Relaxed surfaces of Ra4TiO6 (R-3c)

Miller indices refer to the conventional cell with roughly a = 10.5 Å, c = 13.2 Å. A slab's termination, or an adsorbate's site, needn't be the most stable one. Unless it was free, the lattice is the bulk crystal's, which may come from another functional.

A (10-11) slab (24 O, 16 Ra and 4 Ti atoms), relaxed in r2SCAN with the first 16 atoms held:
44
Lattice="7.4771 0 0 -0.1405 7.4757 0 0 0 29.9322" pbc="T T F"
Ra 1.518 1.22 12.715
O 5.229 4.51 13.079
O 2.762 5.984 13.169
Ti 3.317 4.083 13.607
O 3.872 2.181 14.044
O 1.405 3.655 14.134
Ra 5.116 6.946 14.498
O 0.134 0.816 15.434
Ra 6.146 3.226 15.475
O 3.709 4.645 15.516
Ra 1.378 5.986 15.475
Ra 2.407 2.266 16.453
O 6.523 5.97 16.817
O 5.144 0.933 16.906
Ti 7.056 0.414 17.344
O 1.35 7.37 17.781
Ra 6.109 4.189 7.815
Ra 2.882 6.967 7.827
O 0.635 0.996 8.028
O 3.712 4.494 8.372
O 5.577 6.775 8.415
O 0.729 5.781 8.951
Ti 7.164 7.268 9.104
Ra 1.861 2.952 9.243
O 3.098 0.666 10.239
O 6.665 3.507 10.155
Ra 4.231 5.773 10.798
O 7.021 0.033 10.98
Ra 5.061 2.004 11.4
O 2.781 3.564 11.777
Ra 0.335 5.032 11.837
O 7.399 2.257 17.903
Ra 4.203 5.962 18.312
Ra 0.4 4.844 18.819
O 6.46 7.39 19.233
O 2.698 3.241 19.41
Ra 5.084 2.055 19.588
O 5.657 4.469 19.862
Ra 1.318 0.895 20.219
O 2.545 5.856 20.745
Ti 2.516 4.059 21.088
O 0.807 3.534 21.544
O 3.878 3.372 22.064
Ra 5.986 4.785 22.209

A (10-11) slab (36 O, 24 Ra and 6 Ti atoms), relaxed in r2SCAN with the first 16 atoms held:
66
Lattice="7.4771 0 0 -0.1405 7.4757 0 0 0 37.4067" pbc="T T F"
Ra 2.407 2.266 16.453
O 6.523 5.97 16.817
O 5.144 0.933 16.906
Ti 7.056 0.414 17.344
O 1.35 7.37 17.781
O -0.03 2.333 17.871
Ra 4.086 6.037 18.235
Ra 5.116 2.317 19.212
O 2.785 3.658 19.172
Ra 0.348 5.077 19.212
O 6.501 0.011 19.253
Ra 1.378 1.357 20.19
O 5.088 4.648 20.554
O 2.622 6.122 20.643
Ti 3.177 4.22 21.081
O 3.732 2.319 21.519
Ra 6.212 4.273 7.775
Ra 3.043 7.076 7.793
O 0.775 1.1 8.016
O 3.834 4.602 8.346
O 5.716 6.846 8.34
O 0.885 5.858 8.88
Ti 7.301 7.329 9.041
Ra 1.972 3.102 9.193
O 6.756 3.64 10.132
O 3.284 0.815 10.174
Ra 4.343 5.854 10.829
O 7.147 0.088 10.905
Ra 5.259 2.072 11.357
O 2.904 3.715 11.78
Ra 0.445 5.096 11.888
Ra 1.767 1.212 12.457
O 5.257 4.612 13.127
O 2.736 6.374 13.168
Ti 3.426 3.995 13.643
O 3.977 2.246 13.986
O 1.493 3.662 14.155
Ra 5.051 6.988 14.578
O 0.12 0.816 15.449
Ra 6.237 3.233 15.441
O 3.742 4.677 15.523
Ra 1.406 6.008 15.452
O 1.277 3.809 21.604
Ra 4.982 7.075 21.946
O 7.449 1.007 22.912
Ra 1.274 6.206 22.903
Ra 5.995 3.403 22.954
O 3.569 4.778 22.993
Ra 2.334 2.344 23.965
O 6.383 6.093 24.121
O 5.015 1.076 24.497
Ti 6.837 0.617 24.783
O 1.583 0.015 25.225
O 7.31 2.361 25.386
Ra 4.057 6.049 25.719
Ra 0.289 4.991 26.201
O 6.397 7.47 26.641
O 2.617 3.376 26.847
Ra 4.983 2.154 27.185
O 5.56 4.558 27.258
Ra 1.246 1.004 27.609
O 2.495 6.004 28.174
Ti 2.411 4.214 28.518
O 0.691 3.738 28.965
O 3.78 3.532 29.498
Ra 5.863 5.013 29.585

A (12-32) slab (48 O, 32 Ra and 8 Ti atoms), relaxed in r2SCAN with the first 30 atoms held:
88
Lattice="10.673 0 0 0.1968 12.8678 0 0 0 28.0884" pbc="T T F"
O 6.696 8.157 11.997
Ra 1.017 8.604 12.125
O 3.904 7.555 12.317
Ti 5.533 0.079 12.523
Ti 5.632 6.513 12.523
O 7.36 5.47 12.73
Ra 10.247 4.421 12.921
O 4.567 4.868 13.049
Ra 2.914 2.279 13.249
O 4.002 12.412 13.442
O 0.181 1.691 13.618
O 5.648 1.738 13.685
Ra 5.009 9.74 13.717
O 6.795 11.914 13.908
Ra 8.251 1.164 14.044
Ra 8.349 7.598 14.044
O 10.002 9.716 14.181
O 0.279 7.024 14.404
Ra 1.115 11.89 14.372
O 5.746 7.071 14.47
O 2.122 9.217 14.647
Ra 3.013 6.483 14.84
O 1.36 3.894 15.039
Ra 6.353 4.341 15.167
O 9.24 3.292 15.359
Ti 0.295 2.249 15.565
Ti 0.394 8.683 15.565
O 2.023 1.207 15.772
Ra 4.91 0.158 15.963
O 9.904 0.605 16.091
Ra 8.244 3.335 7.105
O 9.416 5.495 8.117
Ra 2.224 2.396 8.164
Ra 0.814 7.634 8.185
O 10.402 2.772 8.29
O 6.632 2.357 8.561
O 1.586 4.746 8.578
O 1.264 10.861 8.598
Ti 10.473 4.539 9.24
Ra 6.583 12.821 9.209
O 9.071 11.842 9.277
Ti 10.502 10.754 9.617
O 2.627 7.872 9.718
O 9.907 9.013 9.889
Ra 4.915 8.661 10.036
Ra 8.214 6.648 10.284
Ra 9.924 1.248 10.522
O 1.837 1.755 10.5
O 9.191 3.817 10.5
O 0.197 5.908 10.613
O 5.584 6.071 10.581
Ra 2.95 5.511 10.749
Ra 2.945 12.177 10.72
O 4.742 1.025 11.116
Ra 6.334 3.312 11.131
O 5.546 11.191 11.342
O 0.401 11.279 11.322
O 7.355 0.462 11.627
Ra 8.189 10.682 11.887
Ra 8.608 10.948 16.201
O 9.245 8.3 16.461
O 0.578 10.439 16.747
O 5.723 10.351 16.767
Ra 10.266 5.45 16.957
O 1.185 7.737 16.973
Ra 2.977 3.251 17.34
Ra 3.179 9.453 17.368
O 0.343 2.691 17.508
O 5.73 2.854 17.476
O 7.409 4.945 17.588
O 4.09 7.007 17.589
Ra 6.676 7.514 17.566
Ra 8.386 2.114 17.804
Ra 1.012 0.101 18.052
O 6.89 12.617 18.2
O 3.3 0.889 18.37
Ti 6.295 10.876 18.472
Ti 6.127 4.223 18.848
O 7.726 9.787 18.811
Ra 10.213 8.809 18.88
O 4.341 4.016 19.51
O 9.968 6.405 19.527
O 4.86 10.769 19.491
O 6.198 5.99 19.798
Ra 5.113 1.128 19.903
Ra 3.703 6.366 19.924
O 7.184 3.267 19.971
Ra 8.356 5.427 20.984

A (13-41) slab (60 O, 40 Ra and 10 Ti atoms), relaxed in r2SCAN with the first 35 atoms held:
110
Lattice="10.673 0 0 4.9429 15.8398 0 0 0 28.0995" pbc="T T F"
Ra 5.959 1.594 12.019
Ra 5.861 5.574 11.962
O 12.008 14.841 12.133
Ra 13.095 8.365 12.342
Ra 12.997 12.345 12.285
O 0.966 1.842 12.412
O 6.769 10.674 12.726
Ti 10.279 14.108 12.903
O 8.847 1.703 13.08
O 3.977 10.535 13.393
Ra 2.619 0.032 13.52
Ra 2.521 4.012 13.463
O 8.551 13.375 13.672
Ra 9.755 6.803 13.844
Ra 9.656 10.783 13.787
O 4.075 6.364 13.996
Ti 10.575 1.795 14.138
O 5.254 3.744 14.105
O 10.46 3.821 14.132
O 4.959 15.61 14.145
O 10.165 15.687 14.172
O 11.344 13.067 14.28
Ra 5.664 12.628 14.433
Ra 5.763 8.648 14.49
O 6.868 6.056 14.605
Ra 7.857 3.559 14.756
Ra 12.898 15.419 14.813
O 11.442 8.896 14.883
O 1.63 1.888 15.197
Ti 5.14 5.323 15.374
O 8.65 8.757 15.551
O 9.51 1.749 15.865
Ra 12.997 11.066 15.935
Ra 2.422 7.086 15.992
O 3.412 4.589 16.143
Ra 7.077 1.749 7.689
Ra 2.095 5.604 7.889
O 3.628 3.408 8.046
O 13.721 15.032 7.998
Ti 10.151 0.266 8.234
Ra 8.261 5.829 8.473
O 9.361 12.435 8.856
Ra 4.569 12.554 8.941
O 9.528 7.975 9.008
O 9.553 1.686 9.106
O 6.572 3.823 9.057
O 4.506 5.928 9.144
Ra 4.189 8.743 9.098
O 5.703 15.258 9.134
O 5.512 0.822 9.154
Ti 4.767 4.119 9.248
O 10.668 5.437 9.171
Ra 10.87 10.389 9.248
O 12.397 7.702 9.541
Ra 11.092 14.174 9.512
Ra 3.04 1.169 9.627
O 13.436 10.927 9.791
O 5.926 10.622 9.958
Ti 10.815 7.113 10.277
Ra 7.857 8.777 10.844
Ra 7.854 12.866 10.847
O 4.22 3.444 10.862
O 8.277 6.139 11.033
Ra 10.038 3.794 11.278
O 4.976 8.698 11.513
O 10.436 8.668 11.49
O 4.886 12.591 11.545
O 9.216 15.208 11.47
Ra 14.798 15.683 11.588
O 10.412 12.548 11.675
O 11.443 6.108 11.758
Ti 5.228 10.644 11.806
Ra 4.401 2.177 16.288
O 5.065 10.202 16.377
O 14.496 13.41 16.417
O 5.003 6.803 16.54
Ti 10.202 8.838 16.533
Ra 9.665 13.747 16.468
O 10.491 6.854 16.55
O 10.285 10.81 16.582
O 7.222 13.204 16.558
O 6.121 4.208 16.688
Ra 11.34 3.903 16.928
Ra 5.637 15.753 17.033
Ra 7.594 6.679 17.433
Ra 7.393 10.824 17.538
O 12.438 8.942 17.806
O 3.309 0.027 18.087
O 6.213 0.362 18.304
O 9.417 8.781 18.256
Ti 14.612 13.066 18.257
Ra 8.488 2.228 18.532
O 9.146 4.693 18.492
O 13.084 12.121 18.64
O 11.054 1.952 18.744
Ra 4.26 9.427 18.741
Ra 4.543 5.247 18.795
O 5.377 12.16 18.976
O 14.396 14.664 19.042
Ti 4.615 0.743 19.146
O 4.277 2.537 19.231
O 9.671 12.817 19.178
O 1.964 4.963 19.28
Ra 10.669 6.594 19.301
O 5.847 7.547 19.34
Ra 10.965 10.595 19.263
Ra 7.5 13.885 19.746
Ra 11.81 14.245 19.97
Ra 1.926 2.747 20.424
O 9.463 15.679 20.676

A (01-11) slab (60 O, 40 Ra and 10 Ti atoms), relaxed in r2SCAN with the first 36 atoms held:
110
Lattice="10.4744 0 0 -5.2372 16.0095 0 0 0 28.3775" pbc="T T F"
Ra -1.934 13.304 11.966
Ti 5.237 14.395 12.32
Ra 1.934 15.485 12.675
O 6.206 2.12 12.845
O 1.644 9.996 12.76
Ra 1.37 4.628 12.943
Ra 5.237 4.628 12.943
O 5.913 12.571 12.897
O 6.206 7.135 13.041
O 0.676 12.694 12.989
O -3.593 15.268 13.126
Ra 7.171 9.78 13.211
Ti 0 10.87 13.566
Ra 3.303 11.96 13.92
O 3.593 6.472 14.006
O -0.676 9.046 14.143
O 4.269 14.605 14.09
Ra 0 1.103 14.189
Ra 3.867 1.103 14.189
O 4.561 9.169 14.235
O -0.968 3.61 14.287
O -1.644 11.743 14.371
Ra -1.934 6.255 14.457
Ti 5.237 7.345 14.812
Ra 1.934 8.435 15.166
O 1.644 2.947 15.252
O 0.968 11.08 15.336
O 5.913 5.521 15.388
Ra -3.867 13.587 15.434
Ra 0 13.587 15.434
O 6.206 0.085 15.533
O 0.676 5.644 15.481
O 6.882 8.218 15.617
Ra 7.171 2.73 15.703
Ti 0 3.82 16.057
Ra 3.303 4.91 16.412
Ra 0.028 4.119 6.97
O 1.963 5.263 7.299
O 6.144 9.951 7.767
Ra 2.114 7.854 8.057
O -0.915 5.902 8.599
Ra -0.222 15.097 8.714
Ra -1.831 10.507 8.826
O 4.876 7.205 8.906
O 1.946 13.968 8.865
Ti 5.311 9.017 9.008
Ra 3.614 4.401 9.228
O 0.406 9.359 9.178
O 4.222 1.832 9.439
O -1.196 12.877 9.446
Ra 3.751 15.476 9.365
O 0.424 3.57 9.646
O 3.779 9.866 9.566
Ti 0.124 5.339 9.966
Ra 7.156 6.319 10.029
Ra 5.366 12.071 10.053
O 6.884 0.992 10.237
Ra 1.39 11.804 10.345
O 1.669 6.27 10.394
O 6.485 9.147 10.436
O 6.062 3.865 10.53
O -4.354 14.453 10.584
Ra 2.009 0.951 10.788
Ti 5.373 1.787 10.888
O -0.974 5.509 11.424
Ra 8.475 2.862 11.455
Ra -0.04 8.362 11.489
O 3.703 13.59 11.454
O 4.567 0.181 11.573
O 9.656 0.39 11.805
Ra 3.809 8.264 11.882
O -1.012 10.682 11.851
O 3.19 3.002 12.107
O 3.918 12.47 16.439
Ra -1.317 9.944 16.534
O -1.649 15.516 16.527
O 9.632 1.889 16.578
O 4.325 7.598 16.616
Ra 5.309 10.243 16.714
Ra 3.322 15.091 16.824
O 4.572 2.19 16.887
O 8.902 4.705 16.931
Ti 5.159 0.498 17.325
Ra 1.754 1.203 17.615
O -2.998 11.646 17.648
O 0.849 3.669 17.796
Ra 6.821 6.419 17.818
O 1.136 8.93 17.987
O 0.738 14.1 18.018
O -4.579 14.447 17.952
O 6.89 0.975 18.182
Ra 2.061 11.743 18.213
Ra 0.387 6.025 18.576
Ra -1.969 13.871 18.813
Ra 8.729 2.81 18.92
O 4.323 0.442 19.049
O 3.188 5.578 18.999
O -1.587 8.235 18.996
O 4.754 11.256 19.121
Ti 5.142 13.138 19.137
O 6.71 4.23 19.22
Ra 3.345 8.008 19.38
Ra 4.522 3.276 19.533
Ti -0.005 9.073 19.473
O 3.523 13.903 19.503
O -0.408 10.822 19.727
Ra -3.176 10.645 20.046
Ra 1.389 15.271 20.09
O -4.04 13.103 20.385
O 1.023 8.111 20.587

A (31-42) slab (60 O, 40 Ra and 10 Ti atoms), relaxed in r2SCAN with the first 38 atoms held:
110
Lattice="7.4771 0 0 0.5619 23.7708 0 0 0 27.6733" pbc="T T F"
Ra 2.969 2.707 11.793
O 3.605 14.148 11.898
O 2.193 9.337 12.121
O 2.389 21.108 12.065
O 0.532 1.347 12.201
Ra 1.331 15.845 12.408
O 7.203 7.91 12.499
Ra 5.678 0.087 12.661
Ra 2.22 11.972 12.661
O 0.696 4.149 12.823
Ra 7.129 19.985 12.914
O 7.366 10.712 13.122
O 5.706 2.722 13.202
O 6.072 14.722 13.258
O 4.856 21.681 13.425
Ra 4.929 9.352 13.529
O 3.768 16.354 13.734
Ti 0.14 2.481 13.837
Ra 5.819 5.479 13.782
Ti 4.16 14.367 13.837
O 4.552 12.379 13.94
Ra 2.501 23.254 13.891
Ra 3.391 19.381 14.144
O 3.464 7.052 14.248
O 2.248 14.011 14.415
O 2.052 2.241 14.472
O 0.954 18.021 14.552
O 7.062 0.814 14.85
Ra 1.191 8.748 14.759
Ra 2.08 4.876 15.012
Ra 6.099 16.761 15.012
O 1.117 20.823 15.174
Ra 6.989 12.888 15.265
O 7.226 3.616 15.472
O 5.931 7.625 15.609
O 6.127 19.396 15.552
O 4.715 14.585 15.776
Ra 4.789 2.255 15.88
Ra 1.441 2.765 7.727
O 1.03 16.877 7.886
O 5.099 4.778 8.482
Ra 6.81 10.996 8.568
O 5.594 17.424 8.731
O 7.048 1.442 8.885
Ra 5.305 23.714 8.966
O 4.604 12.108 9.127
Ti 7.27 16.77 9.149
Ra 2.728 18.46 9.067
O 2.853 1.575 9.218
Ra 6.197 19.982 9.218
Ra 2.571 14.145 9.251
O 1.987 4.653 9.502
Ti 3.741 5.326 9.46
O 3.751 7.166 9.457
Ra 3.146 9.921 9.602
O 3.904 21.386 9.583
Ra 6.367 7.076 9.769
O 0.694 8.841 9.869
O 7.264 15.172 10.09
Ra 1.646 23.282 10.066
O 1.075 11.834 10.177
O 2.836 16.446 10.381
O 7.728 18.121 10.392
Ra 6.712 3.348 10.608
O 6.733 22.092 10.738
O 5.899 9.776 10.852
O 4.418 5.054 11.182
Ra 5.992 12.885 11.356
Ra 5.056 16.653 11.42
O 4.823 19.599 11.533
Ti 4.068 21.394 11.476
O 3.95 23.424 11.504
Ti 7.646 9.502 11.613
Ra 2.177 6.729 11.788
Ra 6.143 22.005 15.885
O 3.497 9.134 16.14
Ti 0.674 19.231 16.06
O 4.37 5.309 16.169
Ti 4.252 7.339 16.198
Ra 3.264 12.08 16.254
Ra 2.328 15.848 16.317
O 3.901 23.679 16.491
O 2.421 18.957 16.822
O 1.586 6.641 16.936
Ra 1.046 1.615 17.066
O 0.591 10.612 17.281
O 5.483 12.287 17.293
O 7.245 16.899 17.496
Ra 6.674 5.451 17.608
O 1.056 13.561 17.583
O 7.626 19.892 17.804
Ra 1.953 21.657 17.905
O 4.415 7.347 18.09
Ra 5.174 18.812 18.071
O 5.771 0.31 18.171
O 4.569 21.567 18.217
Ti 4.579 23.407 18.214
Ra 5.749 14.588 18.423
O 4.905 3.388 18.455
Ra 2.123 8.752 18.456
Ti 1.05 11.963 18.524
O 3.716 16.625 18.546
Ra 5.592 10.273 18.607
Ra 3.015 5.019 18.707
O 0.71 3.52 18.788
O 2.726 11.309 18.942
Ra 1.51 17.737 19.105
O 2.659 0.184 19.191
O 7.29 11.856 19.788
Ra 6.317 2.198 19.946

A (11-26) slab (72 O, 48 Ra and 12 Ti atoms), relaxed in r2SCAN with the first 46 atoms held:
132
Lattice="12.8693 0 0 4.3442 16.0143 0 0 0 28.0834" pbc="T T F"
Ra 5.145 2.739 12.014
Ra 11.579 2.739 12.014
O 3.588 7.052 12.205
O 15.357 9.693 12.319
O 12.146 15.025 12.347
Ra 8.432 11.339 12.545
O 13.722 12.638 12.46
O 10.023 8.952 12.58
O 7.287 13.964 12.722
Ra 1.858 0.62 12.763
Ra 11.579 6.533 12.763
Ti 8.362 7.877 13.028
Ti 14.797 7.877 13.028
O 9.436 1.789 13.334
Ra 5.145 9.221 13.293
Ra 14.866 15.134 13.293
Ra 8.292 4.414 13.511
O 6.701 6.801 13.476
O 3.002 3.116 13.596
O 4.578 0.728 13.709
O 14.236 6.061 13.738
O 13.136 8.702 13.851
Ra 5.145 13.015 14.042
Ra 11.579 13.015 14.042
O 12.113 1.314 14.233
O 11.013 3.955 14.346
O 7.801 9.287 14.374
O 9.378 6.9 14.487
O 5.679 3.214 14.607
Ra 4.087 5.601 14.572
O 2.943 8.226 14.749
Ra 7.235 0.795 14.79
Ra 14.727 10.896 14.79
Ti 4.018 2.139 15.055
Ti 10.452 2.139 15.055
Ra 13.67 3.483 15.32
Ra 10.522 9.396 15.32
O 9.436 12.066 15.362
O 2.357 1.063 15.503
Ra 8.292 14.691 15.539
O 15.871 13.392 15.623
O 4.578 11.005 15.736
O 9.892 0.323 15.765
O 8.791 2.964 15.878
Ra 7.235 7.277 16.069
Ra 13.67 7.277 16.069
Ra 9.582 3.906 7.386
O 12.269 4.627 7.607
Ra 14.476 12.871 8.043
O 7.507 2.604 8.097
O 7.809 5.35 8.638
Ra 3.74 1.663 8.681
O 3.212 11.133 8.719
Ra 12.659 7.055 8.843
Ti 12.569 3.576 9.041
Ra 5.92 10.955 8.968
Ra 10.473 12.006 9.11
O 11.125 2.472 9.182
Ti 6.842 3.885 9.205
O 11.169 8.951 9.209
O 4.996 4.056 9.443
O 1.241 2.659 9.462
O 5.242 8.56 9.497
O 5.169 13.442 9.51
O 11.627 14.254 9.605
Ra 17.117 15.752 9.633
Ra 8.861 7.913 9.712
Ra 2.865 8.773 9.728
O 13.094 11.974 9.781
Ra 8.165 0.797 10.101
O 7.959 12.765 10.073
O 5.509 1.032 10.164
O 14.348 14.42 10.264
O 12.438 4.801 10.429
O 6.814 15.494 10.352
Ti 6.53 13.622 10.833
O 7.455 3.492 10.869
Ra 5.924 6.562 10.877
Ti 12.781 13.558 10.958
Ra 16.015 12.236 11.159
O 13.815 7.425 11.281
Ra 2.139 4.937 11.408
Ra 9.523 14.895 11.463
O 7.421 8.815 11.639
Ra 12.404 10.02 11.56
O 5.78 11.865 11.648
O 10.894 12.345 11.578
O 8.971 6.482 11.775
O 4.276 14.881 12.03
O 12.447 11.149 16.053
O 3.408 3.533 16.308
O 4.959 1.201 16.444
O 10.944 14.165 16.435
O 5.83 13.685 16.505
Ra 17.189 16.01 16.523
Ra 7.2 11.135 16.62
Ra 10.241 5.079 16.676
O 11.434 2.591 16.802
Ra 13.578 13.794 16.925
Ti 3.943 12.472 17.126
Ra 6.456 3.454 17.207
O 4.925 6.523 17.215
Ti 10.194 12.408 17.251
O 12.811 5.215 17.655
O 9.909 10.536 17.731
O 15.245 11.61 17.819
O 6.87 8.984 17.919
Ra 4.215 9.218 17.983
O 8.765 13.265 18.01
O 16.499 14.056 18.302
Ra 9.515 1.243 18.355
Ra 3.519 2.103 18.372
Ra 12.476 10.278 18.451
O 5.097 11.776 18.478
O 7.137 1.456 18.587
O 7.384 5.96 18.641
O 11.138 7.357 18.622
O 11.554 12.587 18.573
O 1.21 1.065 18.874
Ti 5.537 6.131 18.878
O 14.124 7.544 18.901
Ti 12.68 6.44 19.042
Ra 6.251 14.024 18.974
Ra 10.803 15.075 19.116
Ra 12.59 2.961 19.241
O 4.57 4.666 19.445
Ra 8.64 8.352 19.402
O 13.512 14.897 19.365
O 4.873 7.412 19.987
Ra 15.117 13.159 20.041
O 12.98 5.389 20.476
Ra 2.797 6.11 20.698

A (10-10) slab (48 O, 32 Ra and 8 Ti atoms), relaxed in r2SCAN with the first 36 atoms held:
88
Lattice="10.4744 0 0 0 13.1917 0 0 0 28.0214" pbc="T T F"
Ra 8.541 3.298 12.173
Ra 1.934 9.894 12.173
O 6.882 5.573 12.33
O 3.593 12.169 12.33
Ra 1.37 1.099 12.499
Ra 5.237 1.099 12.499
Ti 5.237 4.397 12.499
Ra 5.237 7.695 12.499
Ra 9.105 7.695 12.499
Ti 5.237 10.993 12.499
O 3.593 3.221 12.668
O 6.882 9.817 12.668
Ra 1.934 5.497 12.824
Ra 8.541 12.092 12.824
O 6.206 3.221 13.839
O 4.269 9.817 13.839
O 9.798 5.42 14.014
O 4.561 5.573 14.007
O 0.676 12.016 14.014
O 5.913 12.169 14.007
O 9.506 1.176 14.183
O 0.968 7.772 14.183
Ra 7.171 5.497 15.197
Ra 3.303 12.092 15.197
O 1.644 1.176 15.354
O 8.83 7.772 15.354
Ti 0 0 15.523
Ra 0 3.298 15.523
Ra 3.867 3.298 15.523
Ti 0 6.596 15.523
Ra 0 9.894 15.523
Ra 6.607 9.894 15.523
O 1.644 5.42 15.691
O 8.83 12.016 15.691
Ra 7.171 1.099 15.848
Ra 3.303 7.695 15.848
O 0.992 3.348 8.329
O 9.482 9.943 8.329
Ra 10.45 5.705 8.761
Ra 0.024 12.301 8.761
O 4.77 1.212 8.995
Ra 7.159 1.709 9.028
O 5.704 7.808 8.995
Ra 3.315 8.305 9.028
O 8.967 3.697 9.435
O 1.507 10.292 9.435
Ti 0.162 2.508 9.7
Ra 3.406 3.205 9.693
Ra 6.732 5.657 9.651
Ti 10.313 9.104 9.7
Ra 7.068 9.801 9.693
Ra 3.743 12.253 9.651
O 1.552 1.062 9.826
O 8.922 7.658 9.826
O 9.368 1.056 10.331
O 1.107 7.652 10.331
O 6.063 3.227 11.012
O 4.411 9.823 11.012
O 0.698 3.465 11.161
O 4.343 5.483 11.152
O 9.776 10.061 11.161
O 6.131 12.079 11.152
O 4.539 0.932 16.86
O 9.58 5.51 16.87
O 5.935 7.528 16.86
O 0.894 12.106 16.87
O 9.649 1.17 17.01
O 0.826 7.766 17.01
O 6.344 3.341 17.69
O 4.13 9.937 17.69
O 3.685 3.335 18.195
O 6.789 9.931 18.195
Ra 1.831 1.192 18.329
Ti 5.076 1.889 18.321
Ra 8.643 7.788 18.329
Ti 5.399 8.485 18.321
Ra 1.495 5.336 18.371
Ra 8.98 11.932 18.371
O 6.745 0.701 18.586
O 3.73 7.296 18.586
Ra 8.553 2.688 18.993
O 0.467 3.185 19.026
Ra 1.922 9.284 18.993
O 10.007 9.781 19.026
Ra 5.213 5.288 19.26
Ra 5.261 11.884 19.26
O 4.245 1.05 19.692
O 6.229 7.646 19.692
